Relaxed crystal structures

Ir2SnSb (Pmc21), relaxed in r2SCAN:
{"group": "Pmc2_1", "cell": {"a": 3.984, "b": 6.685, "c": 5.72}, "sites": [["Ir", "2a", 0, 0.0327, 0], ["Ir", "2b", 0.5, 0.4657, 0.0075], ["Sn", "2a", 0, 0.34, 0.2966], ["Sb", "2b", 0.5, 0.1662, 0.707]]}

Li2NiSn (F-43m), relaxed in r2SCAN:
{"group": "F-43m", "cell": {"a": 6.126}, "sites": [["Sn", "4a", 0, 0, 0], ["Ni", "4c", 0.25, 0.25, 0.25], ["Li", "4b", 0.5, 0.5, 0.5], ["Li", "4d", 0.75, 0.75, 0.75]]}

Nb2SnB (P63/mmc), relaxed in PBEsol:
{"group": "P6_3/mmc", "cell": {"a": 3.258, "c": 13.97}, "sites": [["Nb", "4f", "1/3", "2/3", 0.0877], ["Sn", "2d", "1/3", "2/3", 0.75], ["B", "2a", 0, 0, 0]]}

MgCu2Sn (P63/mmc), relaxed in r2SCAN:
{"group": "P6_3/mmc", "cell": {"a": 4.435, "c": 7.647}, "sites": [["Mg", "2a", 0, 0, 0], ["Sn", "2c", "1/3", "2/3", 0.25], ["Cu", "4f", "1/3", "2/3", 0.5911]]}

LiCu2Sn (Pmmn), relaxed in r2SCAN:
{"group": "Pmmn", "origin": 1, "cell": {"a": 5.819, "b": 4.394, "c": 4.543}, "sites": [["Sn", "2a", 0, 0, 0.6967], ["Li", "2b", 0, 0.5, 0.2919], ["Cu", "4f", 0.2524, 0, 0.1828]]}
